Relaxed structures from a DFT study of AlH2 adsorbed on Al-terminated θ-CuAl2(001)

They can include metastable forms and reference structures, such as a clean host or a free molecule. Learned potentials proposed many of the starting structures, and made any amorphous part.

A slab (Al65Cu24H2), relaxed in rev-vdW-DF2 with the first 48 atoms held:
91
Lattice="12.0884 0 0 0 12.0884 0 0 0 25" pbc="T T F"
Al 3.979 0.957 6
Al 10.023 0.957 6
Al 0.957 2.065 6
Al 7.001 2.065 6
Al 5.088 3.979 6
Al 11.132 3.979 6
Al 2.065 5.088 6
Al 8.11 5.088 6
Al 3.979 7.001 6
Al 10.023 7.001 6
Al 0.957 8.11 6
Al 7.001 8.11 6
Al 5.088 10.023 6
Al 11.132 10.023 6
Al 2.065 11.132 6
Al 8.11 11.132 6
Cu 0 0 7.218
Cu 6.044 0 7.218
Cu 3.022 3.022 7.218
Cu 9.066 3.022 7.218
Cu 0 6.044 7.218
Cu 6.044 6.044 7.218
Cu 3.022 9.066 7.218
Cu 9.066 9.066 7.218
Al 2.065 0.957 8.435
Al 8.11 0.957 8.435
Al 5.088 2.065 8.435
Al 11.132 2.065 8.435
Al 0.957 3.979 8.435
Al 7.001 3.979 8.435
Al 3.979 5.088 8.435
Al 10.023 5.088 8.435
Al 2.065 7.001 8.435
Al 8.11 7.001 8.435
Al 5.088 8.11 8.435
Al 11.132 8.11 8.435
Al 0.957 10.023 8.435
Al 7.001 10.023 8.435
Al 3.979 11.132 8.435
Al 10.023 11.132 8.435
Cu 0 0 9.653
Cu 6.044 0 9.653
Cu 3.022 3.022 9.653
Cu 9.066 3.022 9.653
Cu 0 6.044 9.653
Cu 6.044 6.044 9.653
Cu 3.022 9.066 9.653
Cu 9.066 9.066 9.653
Al 3.964 0.945 10.844
Al 10 0.958 10.81
Al 6.972 2.08 10.783
Al 5.071 3.966 10.827
Al 11.148 3.967 10.805
Al 8.113 5.089 10.832
Al 3.966 6.975 10.785
Al 10.012 6.993 10.817
Al 0.958 8.117 10.823
Al 6.982 8.118 10.815
Al 5.078 10.014 10.819
Al 11.147 10.019 10.823
Al 2.071 11.134 10.788
Al 8.104 11.149 10.824
Al 0.955 2.067 10.862
Al 2.082 5.069 10.857
Cu 12.059 0.016 12.128
Cu 3.001 2.969 12.118
Cu 9.03 3.034 12.119
Cu 6.063 6.029 12.114
Cu 0.007 6.084 12.125
Cu 3.015 9.033 12.107
Cu 9.06 9.081 12.13
Cu 6.008 12.075 12.136
Al 8.06 0.981 13.121
Al 11.124 2.127 13.075
Al 6.862 3.847 13.052
Al 10.019 5.106 13.114
Al 2.189 6.901 13.051
Al 8.165 6.963 13.095
Al 5.071 8.072 13.123
Al 11.196 8.208 13.086
Al 6.92 9.946 13.084
Al 0.984 10.054 13.132
Al 3.894 11.124 13.077
Al 9.93 11.215 13.081
Al 1.999 0.855 13.229
Al 0.848 4.053 13.21
Al 5.037 1.954 13.305
Al 4.086 5.056 13.278
Al 2.891 3.042 14.68
H 1.946 1.551 14.843
H 4.319 1.992 14.91

A slab (Al65Cu24H2), relaxed in rev-vdW-DF2 with the first 48 atoms held:
91
Lattice="12.0884 0 0 0 12.0884 0 0 0 25" pbc="T T F"
Al 3.979 0.957 6
Al 10.023 0.957 6
Al 0.957 2.065 6
Al 7.001 2.065 6
Al 5.088 3.979 6
Al 11.132 3.979 6
Al 2.065 5.088 6
Al 8.11 5.088 6
Al 3.979 7.001 6
Al 10.023 7.001 6
Al 0.957 8.11 6
Al 7.001 8.11 6
Al 5.088 10.023 6
Al 11.132 10.023 6
Al 2.065 11.132 6
Al 8.11 11.132 6
Cu 0 0 7.218
Cu 6.044 0 7.218
Cu 3.022 3.022 7.218
Cu 9.066 3.022 7.218
Cu 0 6.044 7.218
Cu 6.044 6.044 7.218
Cu 3.022 9.066 7.218
Cu 9.066 9.066 7.218
Al 2.065 0.957 8.435
Al 8.11 0.957 8.435
Al 5.088 2.065 8.435
Al 11.132 2.065 8.435
Al 0.957 3.979 8.435
Al 7.001 3.979 8.435
Al 3.979 5.088 8.435
Al 10.023 5.088 8.435
Al 2.065 7.001 8.435
Al 8.11 7.001 8.435
Al 5.088 8.11 8.435
Al 11.132 8.11 8.435
Al 0.957 10.023 8.435
Al 7.001 10.023 8.435
Al 3.979 11.132 8.435
Al 10.023 11.132 8.435
Cu 0 0 9.653
Cu 6.044 0 9.653
Cu 3.022 3.022 9.653
Cu 9.066 3.022 9.653
Cu 0 6.044 9.653
Cu 6.044 6.044 9.653
Cu 3.022 9.066 9.653
Cu 9.066 9.066 9.653
Al 3.933 0.919 10.804
Al 10.014 0.951 10.828
Al 0.947 2.08 10.803
Al 6.979 2.088 10.806
Al 5.086 3.98 10.841
Al 11.156 3.978 10.8
Al 2.071 5.109 10.805
Al 8.147 5.133 10.804
Al 3.957 6.996 10.805
Al 6.986 8.12 10.803
Al 5.088 9.999 10.8
Al 2.017 11.089 10.85
Al 8.115 11.141 10.828
Al 10.066 7.05 10.85
Al 0.947 8.12 10.92
Al 11.159 9.995 10.869
Cu 12.071 0.006 12.131
Cu 3.029 3.034 12.126
Cu 9.073 3.039 12.117
Cu 6.033 6.037 12.126
Cu 0.015 6.077 12.131
Cu 2.99 9.051 12.131
Cu 9.06 9.084 12.131
Cu 6.027 12.082 12.117
Al 2.094 0.968 13.094
Al 8.106 0.961 13.108
Al 5.123 2.091 13.093
Al 11.19 2.149 13.089
Al 6.975 3.943 13.093
Al 0.97 4.008 13.132
Al 10.003 5.098 13.092
Al 3.844 5.222 13.061
Al 8.098 6.972 13.094
Al 5.059 8.096 13.132
Al 6.917 9.965 13.09
Al 3.968 11.152 13.092
Al 9.954 11.2 13.101
Al 1.989 7.077 13.358
Al 10.774 7.824 13.433
Al 1.241 10.38 13.432
H 1.562 7.504 14.987
Al 0.332 8.734 15.219
H 0.168 8.899 16.798

A slab (Al65Cu24H2), relaxed in rev-vdW-DF2 with the first 48 atoms held:
91
Lattice="12.0884 0 0 0 12.0884 0 0 0 25" pbc="T T F"
Al 3.979 0.957 6
Al 10.023 0.957 6
Al 0.957 2.065 6
Al 7.001 2.065 6
Al 5.088 3.979 6
Al 11.132 3.979 6
Al 2.065 5.088 6
Al 8.11 5.088 6
Al 3.979 7.001 6
Al 10.023 7.001 6
Al 0.957 8.11 6
Al 7.001 8.11 6
Al 5.088 10.023 6
Al 11.132 10.023 6
Al 2.065 11.132 6
Al 8.11 11.132 6
Cu 0 0 7.218
Cu 6.044 0 7.218
Cu 3.022 3.022 7.218
Cu 9.066 3.022 7.218
Cu 0 6.044 7.218
Cu 6.044 6.044 7.218
Cu 3.022 9.066 7.218
Cu 9.066 9.066 7.218
Al 2.065 0.957 8.435
Al 8.11 0.957 8.435
Al 5.088 2.065 8.435
Al 11.132 2.065 8.435
Al 0.957 3.979 8.435
Al 7.001 3.979 8.435
Al 3.979 5.088 8.435
Al 10.023 5.088 8.435
Al 2.065 7.001 8.435
Al 8.11 7.001 8.435
Al 5.088 8.11 8.435
Al 11.132 8.11 8.435
Al 0.957 10.023 8.435
Al 7.001 10.023 8.435
Al 3.979 11.132 8.435
Al 10.023 11.132 8.435
Cu 0 0 9.653
Cu 6.044 0 9.653
Cu 3.022 3.022 9.653
Cu 9.066 3.022 9.653
Cu 0 6.044 9.653
Cu 6.044 6.044 9.653
Cu 3.022 9.066 9.653
Cu 9.066 9.066 9.653
Al 3.957 0.949 10.821
Al 10.018 0.959 10.817
Al 0.938 2.082 10.819
Al 6.988 2.095 10.785
Al 11.138 3.968 10.789
Al 8.142 5.104 10.796
Al 3.966 6.982 10.8
Al 10.033 6.991 10.825
Al 0.957 8.118 10.811
Al 6.996 8.128 10.826
Al 5.097 10.013 10.814
Al 11.146 10.013 10.818
Al 2.071 11.147 10.8
Al 8.125 11.146 10.816
Al 5.075 4.008 10.855
Al 2.08 5.074 10.905
Cu 12.074 0.007 12.119
Cu 9.058 3.026 12.101
Cu 0.033 6.053 12.14
Cu 6.104 6.076 12.109
Cu 3.024 9.092 12.103
Cu 9.073 9.068 12.132
Cu 6.044 12.074 12.113
Cu 3.005 3.023 12.159
Al 2.043 0.92 13.148
Al 8.117 0.949 13.099
Al 5.236 2.103 13.055
Al 11.139 2.104 13.084
Al 7.026 4.007 13.107
Al 10.064 5.052 13.13
Al 8.228 6.935 13.085
Al 2.145 7.004 13.073
Al 5.079 8.124 13.121
Al 11.188 8.165 13.101
Al 0.949 10.025 13.106
Al 6.947 9.967 13.091
Al 3.928 11.183 13.085
Al 9.971 11.181 13.095
Al 0.833 3.994 13.239
Al 4.151 5.246 13.267
Al 3.075 3.35 14.644
H 1.538 4.178 14.829
H 3.217 2.427 15.939

A slab (Al65Cu24H2), relaxed in rev-vdW-DF2 with the first 48 atoms held:
91
Lattice="12.0884 0 0 0 12.0884 0 0 0 25" pbc="T T F"
Al 3.979 0.957 6
Al 10.023 0.957 6
Al 0.957 2.065 6
Al 7.001 2.065 6
Al 5.088 3.979 6
Al 11.132 3.979 6
Al 2.065 5.088 6
Al 8.11 5.088 6
Al 3.979 7.001 6
Al 10.023 7.001 6
Al 0.957 8.11 6
Al 7.001 8.11 6
Al 5.088 10.023 6
Al 11.132 10.023 6
Al 2.065 11.132 6
Al 8.11 11.132 6
Cu 0 0 7.218
Cu 6.044 0 7.218
Cu 3.022 3.022 7.218
Cu 9.066 3.022 7.218
Cu 0 6.044 7.218
Cu 6.044 6.044 7.218
Cu 3.022 9.066 7.218
Cu 9.066 9.066 7.218
Al 2.065 0.957 8.435
Al 8.11 0.957 8.435
Al 5.088 2.065 8.435
Al 11.132 2.065 8.435
Al 0.957 3.979 8.435
Al 7.001 3.979 8.435
Al 3.979 5.088 8.435
Al 10.023 5.088 8.435
Al 2.065 7.001 8.435
Al 8.11 7.001 8.435
Al 5.088 8.11 8.435
Al 11.132 8.11 8.435
Al 0.957 10.023 8.435
Al 7.001 10.023 8.435
Al 3.979 11.132 8.435
Al 10.023 11.132 8.435
Cu 0 0 9.653
Cu 6.044 0 9.653
Cu 3.022 3.022 9.653
Cu 9.066 3.022 9.653
Cu 0 6.044 9.653
Cu 6.044 6.044 9.653
Cu 3.022 9.066 9.653
Cu 9.066 9.066 9.653
Al 3.966 0.932 10.786
Al 10.01 0.949 10.817
Al 0.957 2.075 10.823
Al 6.981 2.074 10.815
Al 5.077 3.971 10.82
Al 11.146 3.975 10.823
Al 2.072 5.091 10.788
Al 8.104 5.105 10.824
Al 3.965 6.989 10.842
Al 9.998 7.001 10.809
Al 6.971 8.124 10.784
Al 5.071 10.011 10.828
Al 11.147 10.012 10.807
Al 8.112 11.132 10.834
Al 0.953 8.112 10.859
Al 2.082 11.115 10.856
Cu 0.005 0.043 12.125
Cu 3.015 2.993 12.108
Cu 9.059 3.037 12.129
Cu 6.007 6.03 12.136
Cu 12.058 6.061 12.128
Cu 3.002 9.013 12.116
Cu 9.027 9.078 12.121
Cu 6.061 12.073 12.116
Al 2.186 0.862 13.051
Al 8.162 0.92 13.095
Al 5.072 2.03 13.122
Al 11.194 2.166 13.086
Al 6.921 3.902 13.084
Al 0.982 4.011 13.131
Al 3.889 5.088 13.076
Al 9.93 5.169 13.081
Al 8.061 7.022 13.12
Al 11.124 8.171 13.075
Al 6.856 9.89 13.053
Al 10.016 11.152 13.115
Al 1.994 6.908 13.232
Al 0.846 10.099 13.204
Al 5.032 7.994 13.309
Al 4.081 11.106 13.276
Al 2.886 9.096 14.678
H 1.942 7.606 14.848
H 4.313 8.049 14.916
